Relaxed crystal structures

As2Se3 (C2), relaxed in r2SCAN+rVV10:
{"group": "C2", "cell": {"a": 12.119, "b": 4.312, "c": 12.131, "beta": 122.73}, "sites": [["As", "4c", 0.1901, 0.386, 0.081], ["As", "4c", 0.1845, 0.3938, 0.3539], ["Se", "4c", 0.3932, 0.5263, 0.1028], ["Se", "4c", 0.2939, 0.0629, 0.2752], ["Se", "4c", 0.3901, 0.5307, 0.5483]]}

AsSe (P21/c), relaxed in r2SCAN+rVV10:
{"group": "P2_1/c", "cell": {"a": 5.545, "b": 5.078, "c": 8.032, "beta": 105.13}, "sites": [["As", "4e", 0.1218, 0.1422, 0.4239], ["Se", "4e", 0.7412, 0.2887, 0.2353]]}

InAsSe3 (C2/m), relaxed in r2SCAN+rVV10:
{"group": "C2/m", "cell": {"a": 13.726, "b": 3.855, "c": 9.484, "beta": 96.68}, "sites": [["As", "4i", 0.6175, 0, 0.4493], ["In", "4i", 0.194, 0, 0.1297], ["Se", "4i", 0.0375, 0, 0.3], ["Se", "4i", 0.7667, 0, 0.3409], ["Se", "4i", 0.3762, 0, 0.0457]]}

In2Se3 (P63mc), relaxed in r2SCAN+rVV10:
{"group": "P6_3mc", "cell": {"a": 3.958, "c": 18.827}, "sites": [["Se", "2a", 0, 0, 0], ["In", "2b", "1/3", "2/3", 0.0707], ["Se", "2b", "1/3", "2/3", 0.6694], ["In", "2a", 0, 0, 0.2678], ["Se", "2b", "1/3", "2/3", 0.3385]]}

In2Se3 (Cmc21), relaxed in r2SCAN+rVV10:
{"group": "Cmc2_1", "cell": {"a": 3.938, "b": 6.982, "c": 18.986}, "sites": [["Se", "4a", 0, -0.0056, 0], ["In", "4a", 0, 0.322, 0.0687], ["Se", "4a", 0, 0.5898, 0.1697], ["In", "4a", 0, -0.001, 0.2696], ["Se", "4a", 0, 0.3225, 0.3391]]}

In2Se3 (P63mc), relaxed in r2SCAN:
{"group": "P6_3mc", "cell": {"a": 3.975, "c": 19.456}, "sites": [["Se", "2a", 0, 0, 0], ["In", "2b", "1/3", "2/3", 0.0681], ["Se", "2b", "1/3", "2/3", 0.6641], ["In", "2a", 0, 0, 0.26], ["Se", "2b", "1/3", "2/3", 0.3282]]}

In5AsSe9 (P63cm), relaxed in r2SCAN+rVV10:
{"group": "P6_3cm", "cell": {"a": 6.813, "c": 18.977}, "sites": [["In", "4b", "1/3", "2/3", 0], ["In", "6c", 0.346, 0, 0.1908], ["As", "2a", 0, 0, 0.4886], ["Se", "2a", 0, 0, 0.2526], ["Se", "4b", "1/3", "2/3", 0.2658], ["Se", "6c", 0.3122, 0, 0.9228], ["Se", "6c", 0.3605, 0, 0.5928]]}
